Relaxed structures from a DFT study of Y on Si's site in SiC (P63mc); 4H polytype, quasi-cubic (k) Si site

They can include metastable forms, forms that only their symmetry keeps from distorting, and reference structures, such as a clean host or a free molecule. Many lattices were held, and may come from another functional.

A supercell with the defect (36 C, 35 Si and 1 Y atoms, charge -1), relaxed in r2SCAN:
72
Lattice="9.228 0 0 4.614 7.9917 0 0 0 10.0714" pbc="T T T"
C 4.614 2.664 1.891
C 7.697 2.656 1.889
C 10.76 2.656 1.89
C 6.149 5.337 1.89
C 9.228 5.328 1.874
C 12.308 5.337 1.889
C 7.681 7.99 1.889
C 10.777 7.99 1.89
C 0 0 2.204
Si 3.074 1.775 2.518
Si 6.154 1.775 2.518
Si 4.614 4.442 2.518
Si 7.689 4.439 2.505
Si 10.767 4.439 2.505
Si 9.229 7.105 2.505
Si 9.228 1.775 2.585
Si 6.152 7.104 2.585
Si 12.305 7.104 2.585
C 3.076 1.775 4.415
C 6.153 1.775 4.415
C 4.614 4.441 4.415
C 7.694 4.442 4.394
C 10.763 4.442 4.394
C 9.229 7.1 4.394
C 9.228 1.804 4.468
C 6.177 7.09 4.469
C 12.28 7.089 4.468
Si 4.614 2.664 5.045
Si 7.689 2.68 5.042
Si 10.768 2.68 5.042
Si 6.165 5.319 5.042
Si 9.228 5.328 5.025
Si 12.291 5.318 5.042
Si 7.705 7.985 5.042
Si 10.752 7.985 5.042
Si 0 0 5.056
C 4.614 2.664 6.939
C 7.684 2.685 6.905
C 10.772 2.685 6.906
C 6.168 5.312 6.906
C 9.228 5.328 6.915
C 12.289 5.312 6.905
C 7.712 7.986 6.906
C 10.745 7.986 6.906
C 0 0 6.972
Si 1.588 0.916 7.534
Si 7.641 0.916 7.534
Si 9.228 3.549 7.546
Si 4.614 6.159 7.533
Si 7.688 6.217 7.546
Si 10.768 6.217 7.546
Si 4.614 0.884 7.573
Si 3.073 3.554 7.573
Si 6.156 3.554 7.573
C 1.791 1.033 9.326
C 7.438 1.034 9.326
C 4.614 5.925 9.326
C 9.228 3.547 9.441
C 7.686 6.218 9.441
C 10.771 6.218 9.441
C 4.615 0.879 9.465
C 3.069 3.556 9.465
C 6.16 3.556 9.465
Y 0 0 10.045
Si 3.099 0.018 10.058
Si 6.13 0.018 10.057
Si 1.565 2.674 10.057
Si 4.614 2.664 10.07
Si 7.664 2.674 10.057
Si 3.081 5.299 10.057
Si 6.148 5.3 10.057
Si 9.228 5.328 10.059

A supercell with the defect (128 C, 127 Si and 1 Y atoms, charge -1), relaxed in r2SCAN:
256
Lattice="12.304 0 0 6.152 10.6556 0 0 0 20.1428" pbc="T T T"
Si 9.23 5.329 0.003
Si 15.378 5.329 0.003
Si 12.304 10.652 0.003
C 3.073 -0.001 1.887
C 1.536 2.661 1.887
C 4.613 2.663 1.887
C 7.691 2.663 1.887
C 10.767 2.661 1.887
C 6.152 5.329 1.887
C 9.231 5.329 1.893
C 12.304 5.326 1.888
C 15.377 5.329 1.893
C 4.614 7.994 1.887
C 7.688 7.994 1.887
C 10.764 7.992 1.888
C 13.842 7.991 1.888
C 12.304 10.652 1.893
C 15.382 10.654 1.887
C 0 0 2.186
Si 3.073 1.774 2.518
Si 6.153 1.776 2.514
Si 9.232 1.773 2.518
Si 4.614 4.441 2.514
Si 7.691 4.441 2.514
Si 10.767 4.436 2.518
Si 13.843 4.437 2.518
Si 6.152 7.109 2.518
Si 9.225 7.106 2.518
Si 12.304 7.104 2.514
Si 15.384 7.106 2.518
Si 10.764 9.77 2.518
Si 13.846 9.769 2.518
Si 12.305 1.779 2.572
Si 7.693 9.766 2.572
Si 16.916 9.767 2.57
C 3.076 1.776 4.419
C 6.154 1.778 4.413
C 9.233 1.776 4.419
C 4.616 4.441 4.413
C 7.692 4.441 4.413
C 10.767 4.443 4.416
C 13.845 4.443 4.416
C 6.154 7.109 4.419
C 9.231 7.103 4.416
C 12.306 7.105 4.412
C 15.381 7.103 4.416
C 10.77 9.769 4.416
C 13.841 9.769 4.416
C 12.306 1.81 4.462
C 7.72 9.753 4.462
C 16.892 9.753 4.462
Si 0.001 0.001 5.022
Si 6.153 0.001 5.034
Si 4.614 2.664 5.034
Si 7.692 2.664 5.034
Si 3.077 5.329 5.034
Si 6.153 5.33 5.034
Si 9.229 5.328 5.034
Si 12.305 5.328 5.034
Si 10.767 7.992 5.034
Si 13.843 7.992 5.034
Si 10.765 2.672 5.053
Si 13.845 2.672 5.053
Si 7.697 7.987 5.052
Si 16.913 7.987 5.052
Si 9.237 10.654 5.053
Si 15.373 10.654 5.053
C 0 0 6.926
C 3.082 0.003 6.938
C 6.152 0.002 6.926
C 9.223 0.003 6.938
C 1.544 2.667 6.938
C 4.616 2.665 6.926
C 7.689 2.665 6.926
C 10.761 2.667 6.938
C 3.078 5.327 6.926
C 6.152 5.327 6.926
C 9.227 5.327 6.925
C 12.304 5.328 6.924
C 4.614 7.986 6.938
C 7.69 7.986 6.938
C 10.766 7.992 6.924
C 13.842 7.992 6.924
Si 1.536 0.887 7.557
Si 4.615 0.89 7.559
Si 7.688 0.889 7.559
Si 10.767 0.887 7.557
Si 3.078 3.552 7.559
Si 6.152 3.551 7.554
Si 9.225 3.552 7.559
Si 12.303 3.551 7.557
Si 4.614 6.213 7.559
Si 7.689 6.213 7.559
Si 10.765 6.215 7.552
Si 13.842 6.215 7.552
Si 6.151 8.88 7.557
Si 9.227 8.879 7.557
Si 12.303 8.88 7.552
Si 15.379 8.879 7.557
C 6.15 3.55 9.448
C 12.302 3.55 9.45
C 10.763 6.213 9.445
C 13.841 6.213 9.445
C 9.227 8.878 9.45
C 12.302 8.879 9.445
C 15.378 8.878 9.45
C 1.536 0.886 9.451
C 4.613 0.888 9.451
C 7.687 0.888 9.451
C 10.764 0.886 9.451
C 3.076 3.55 9.451
C 9.224 3.55 9.451
C 4.613 6.212 9.451
C 7.687 6.212 9.451
C 6.15 8.878 9.451
Si -0.001 -0.001 10.073
Si 3.075 -0.001 10.072
Si 6.151 0 10.071
Si 9.227 -0.001 10.072
Si 1.537 2.663 10.072
Si 4.615 2.664 10.073
Si 7.688 2.664 10.074
Si 10.765 2.663 10.072
Si 3.076 5.326 10.071
Si 6.151 5.325 10.074
Si 9.226 5.326 10.071
Si 12.303 5.328 10.068
Si 4.614 7.991 10.072
Si 7.689 7.991 10.072
Si 10.766 7.99 10.068
Si 13.84 7.99 10.068
C 0 0 11.957
C 3.076 -0.001 11.958
C 6.152 0.001 11.954
C 9.228 -0.001 11.958
C 1.537 2.664 11.958
C 4.615 2.664 11.958
C 7.689 2.664 11.958
C 10.767 2.664 11.958
C 3.077 5.327 11.954
C 6.152 5.326 11.958
C 9.227 5.327 11.954
C 12.304 5.329 11.951
C 4.614 7.992 11.958
C 7.69 7.992 11.958
C 10.767 7.991 11.951
C 13.841 7.991 11.951
Si 3.078 1.777 12.588
Si 6.153 1.776 12.591
Si 9.228 1.777 12.588
Si 12.305 1.773 12.592
Si 4.615 4.441 12.591
Si 7.691 4.44 12.591
Si 10.767 4.443 12.584
Si 13.842 4.443 12.583
Si 6.153 7.103 12.588
Si 9.231 7.104 12.584
Si 12.305 7.104 12.585
Si 15.378 7.104 12.583
Si 7.688 9.77 12.592
Si 10.769 9.766 12.583
Si 13.841 9.766 12.583
Si 16.922 9.77 12.592
C 3.08 1.779 14.475
C 6.154 1.777 14.482
C 9.229 1.778 14.476
C 12.306 1.775 14.484
C 4.616 4.442 14.482
C 7.692 4.442 14.482
C 10.769 4.447 14.469
C 13.843 4.448 14.468
C 6.154 7.104 14.476
C 9.235 7.104 14.469
C 12.306 7.105 14.475
C 15.377 7.104 14.469
C 7.69 9.771 14.484
C 10.773 9.765 14.468
C 13.84 9.765 14.469
C 16.923 9.771 14.484
Si 0.002 0.001 15.138
Si 4.614 2.664 15.11
Si 7.693 2.664 15.11
Si 10.767 2.673 15.094
Si 13.844 2.674 15.093
Si 6.153 5.33 15.11
Si 9.231 5.33 15.103
Si 12.305 5.33 15.102
Si 15.379 5.33 15.103
Si 7.699 7.988 15.094
Si 10.769 7.992 15.102
Si 13.841 7.991 15.102
Si 16.912 7.988 15.094
Si 9.237 10.652 15.093
Si 12.306 10.653 15.103
Si 15.374 10.652 15.094
C 0.002 0.001 17.049
C 4.614 2.664 16.996
C 7.692 2.663 16.996
C 10.764 2.685 16.962
C 13.845 2.686 16.96
C 6.152 5.329 16.996
C 9.23 5.329 16.985
C 12.304 5.33 16.988
C 15.378 5.33 16.985
C 7.708 7.98 16.962
C 10.769 7.99 16.988
C 13.839 7.99 16.987
C 16.9 7.98 16.961
C 9.249 10.647 16.96
C 15.361 10.646 16.961
C 12.305 10.653 16.985
Si 1.598 0.922 17.6
Si 4.619 0.883 17.626
Si 7.685 0.882 17.627
Si 10.707 0.92 17.603
Si 12.304 3.549 17.612
Si 3.075 3.559 17.626
Si 6.152 3.551 17.629
Si 9.229 3.557 17.627
Si 4.607 6.214 17.627
Si 7.696 6.214 17.627
Si 10.766 6.215 17.622
Si 13.841 6.215 17.622
Si 6.15 8.812 17.604
Si 9.226 8.88 17.612
Si 12.303 8.879 17.622
Si 15.38 8.879 17.613
C 1.819 1.049 19.395
C 10.487 1.043 19.398
C 6.148 8.56 19.399
C 4.66 0.884 19.519
C 7.643 0.884 19.519
C 12.303 3.543 19.509
C 3.096 3.593 19.519
C 6.151 3.551 19.519
C 9.207 3.591 19.52
C 4.588 6.177 19.519
C 7.714 6.178 19.52
C 10.766 6.215 19.517
C 13.838 6.214 19.517
C 9.222 8.881 19.509
C 12.301 8.875 19.517
C 15.379 8.878 19.51
Y 0.008 0.006 20.087
Si 3.124 0.021 20.124
Si 9.181 0.019 20.124
Si 1.581 2.694 20.124
Si 4.617 2.665 20.136
Si 7.687 2.664 20.136
Si 10.721 2.691 20.123
Si 6.151 5.325 20.136
Si 12.303 5.323 20.138
Si 4.608 7.942 20.124
Si 7.691 7.94 20.123
Si 10.763 7.992 20.138
Si 13.841 7.991 20.138

A supercell with the defect (36 C, 35 Si and 1 Y atoms, charge -1), relaxed in HSE06 with r2SCAN's correction to the forces for the k-mesh:
72
Lattice="9.2062 0 0 4.6031 7.9728 0 0 0 10.0483" pbc="T T T"
C 7.679 2.649 1.88
C 10.734 2.649 1.88
C 4.604 2.657 1.882
C 6.135 5.324 1.88
C 9.207 5.314 1.865
C 12.279 5.324 1.88
C 7.662 7.97 1.88
C 10.751 7.97 1.88
C 0.001 -0.001 2.192
Si 3.07 1.772 2.508
Si 6.143 1.772 2.508
Si 4.606 4.434 2.508
Si 7.674 4.431 2.494
Si 10.745 4.43 2.494
Si 9.21 7.09 2.494
Si 9.209 1.774 2.575
Si 6.141 7.088 2.575
Si 12.277 7.088 2.575
C 3.075 1.777 4.4
C 6.145 1.777 4.4
C 4.61 4.436 4.4
C 7.682 4.437 4.378
C 10.744 4.437 4.378
C 9.213 7.089 4.378
C 9.213 1.806 4.454
C 6.169 7.079 4.454
C 12.257 7.078 4.454
Si 0.004 0.003 5.037
Si 4.607 2.661 5.028
Si 7.673 2.677 5.025
Si 10.746 2.677 5.025
Si 6.154 5.309 5.025
Si 9.21 5.318 5.009
Si 12.266 5.308 5.025
Si 7.691 7.97 5.025
Si 10.729 7.97 5.025
C 0.002 0 6.948
C 4.605 2.658 6.918
C 7.667 2.679 6.885
C 10.748 2.679 6.885
C 6.155 5.299 6.885
C 9.208 5.315 6.895
C 12.261 5.299 6.885
C 7.695 7.967 6.885
C 10.721 7.967 6.885
Si 1.581 0.911 7.509
Si 7.623 0.911 7.509
Si 9.205 3.539 7.524
Si 4.602 6.143 7.509
Si 7.668 6.2 7.524
Si 10.742 6.2 7.524
Si 4.602 0.88 7.552
Si 3.065 3.543 7.552
Si 6.139 3.543 7.552
C 1.778 1.024 9.3
C 7.417 1.024 9.3
C 4.597 5.908 9.3
C 4.598 0.872 9.438
C 3.056 3.542 9.438
C 6.139 3.543 9.438
C 9.201 3.533 9.415
C 7.662 6.198 9.415
C 10.739 6.198 9.415
Si 3.089 0.015 10.029
Si 6.113 0.015 10.029
Si 1.558 2.666 10.029
Si 4.6 2.655 10.042
Si 7.643 2.666 10.03
Si 3.07 5.285 10.03
Si 6.131 5.285 10.029
Si 9.204 5.313 10.03
Y 13.807 7.971 10.017

A supercell with the defect (36 C, 35 Si and 1 Y atoms, charge -1), relaxed in PBEsol with r2SCAN's correction to the forces for the k-mesh:
72
Lattice="9.2371 0 0 4.6185 7.9995 0 0 0 10.0796" pbc="T T T"
C 4.619 2.666 1.888
C 7.705 2.658 1.887
C 10.771 2.658 1.887
C 6.156 5.342 1.886
C 9.238 5.332 1.871
C 12.32 5.342 1.886
C 7.689 7.997 1.886
C 10.787 7.996 1.887
C 0.001 -0.001 2.196
Si 3.08 1.778 2.516
Si 6.163 1.778 2.516
Si 4.622 4.448 2.516
Si 7.7 4.445 2.502
Si 10.781 4.445 2.502
Si 9.241 7.113 2.502
Si 9.24 1.782 2.58
Si 6.164 7.111 2.58
Si 12.318 7.111 2.58
C 3.085 1.784 4.414
C 6.166 1.784 4.414
C 4.626 4.451 4.414
C 7.708 4.453 4.391
C 10.78 4.453 4.391
C 9.244 7.112 4.391
C 9.244 1.813 4.466
C 6.19 7.103 4.466
C 12.299 7.103 4.466
Si 0.004 0.004 5.048
Si 4.622 2.67 5.045
Si 7.699 2.687 5.04
Si 10.783 2.687 5.04
Si 6.175 5.327 5.04
Si 9.241 5.337 5.025
Si 12.307 5.327 5.04
Si 7.717 7.997 5.04
Si 10.765 7.997 5.04
C 4.62 2.666 6.941
C 7.693 2.688 6.907
C 10.784 2.688 6.907
C 6.175 5.317 6.907
C 9.238 5.333 6.916
C 12.302 5.317 6.907
C 7.721 7.993 6.907
C 10.756 7.994 6.907
C 0.002 0 6.966
Si 1.585 0.913 7.529
Si 7.651 0.912 7.53
Si 9.236 3.55 7.547
Si 4.617 6.167 7.53
Si 7.694 6.221 7.547
Si 10.777 6.221 7.548
Si 4.618 0.883 7.578
Si 3.075 3.555 7.577
Si 6.159 3.554 7.577
C 1.783 1.027 9.328
C 7.445 1.025 9.329
C 4.611 5.931 9.329
C 9.231 3.546 9.444
C 7.688 6.219 9.444
C 10.773 6.218 9.444
C 4.614 0.874 9.47
C 3.065 3.554 9.47
C 6.159 3.554 9.469
Y 4.618 7.998 10.049
Si 3.097 0.012 10.064
Si 6.135 0.011 10.063
Si 1.559 2.675 10.063
Si 4.615 2.664 10.075
Si 7.672 2.674 10.064
Si 3.078 5.306 10.064
Si 6.152 5.306 10.063
Si 9.234 5.331 10.062
